Relaxed crystal structures

Sc3HgN (Pm-3m), relaxed in r2SCAN:
{"group": "Pm-3m", "cell": {"a": 4.424}, "sites": [["Sc", "3c", 0, 0.5, 0.5], ["Hg", "1a", 0, 0, 0], ["N", "1b", 0.5, 0.5, 0.5]]}

ScN (Fm-3m), relaxed in r2SCAN:
{"group": "Fm-3m", "cell": {"a": 4.498}, "sites": [["Sc", "4a", 0, 0, 0], ["N", "4b", 0.5, 0.5, 0.5]]}

ScNbN2 (R-3m), relaxed in r2SCAN:
{"group": "R-3m", "cell": {"a": 3.115, "c": 15.552}, "sites": [["Sc", "3a", 0, 0, 0], ["Nb", "3b", 0, 0, 0.5], ["N", "6c", 0, 0, 0.2496]]}

ScTiN2 (R-3m), relaxed in r2SCAN:
{"group": "R-3m", "cell": {"a": 3.068, "c": 15.154}, "sites": [["Sc", "3a", 0, 0, 0], ["Ti", "3b", 0, 0, 0.5], ["N", "6c", 0, 0, 0.2454]]}

ScHf4N5 (I4/m), relaxed in r2SCAN:
{"group": "I4/m", "cell": {"a": 7.138, "c": 4.52}, "sites": [["Sc", "2a", 0, 0, 0], ["Hf", "8h", 0.2011, 0.3974, 0], ["N", "2b", 0, 0, 0.5], ["N", "8h", 0.3007, 0.0987, 0]]}

ScW8N (P4/nmm), relaxed in r2SCAN:
{"group": "P4/nmm", "origin": 2, "cell": {"a": 3.185, "c": 29.739}, "sites": [["N", "2c", 0.25, 0.25, 0.0369], ["Sc", "2c", 0.25, 0.25, 0.9633], ["W", "2c", 0.25, 0.25, 0.1056], ["W", "2c", 0.25, 0.25, 0.8459], ["W", "2c", 0.25, 0.25, 0.209], ["W", "2c", 0.25, 0.25, 0.7388], ["W", "2c", 0.25, 0.25, 0.3143], ["W", "2c", 0.25, 0.25, 0.6325], ["W", "2c", 0.25, 0.25, 0.4202], ["W", "2c", 0.25, 0.25, 0.5263]]}

ScHf4N5 (C2/m), relaxed in r2SCAN:
{"group": "C2/m", "cell": {"a": 10.597, "b": 3.197, "c": 7.815, "beta": 119.49}, "sites": [["Sc", "2a", 0, 0, 0], ["Hf", "4i", 0.2025, 0, 0.8011], ["Hf", "4i", 0.4021, 0, 0.6031], ["N", "2c", 0, 0, 0.5], ["N", "4i", 0.1999, 0, 0.3009], ["N", "4i", 0.3985, 0, 0.0997]]}
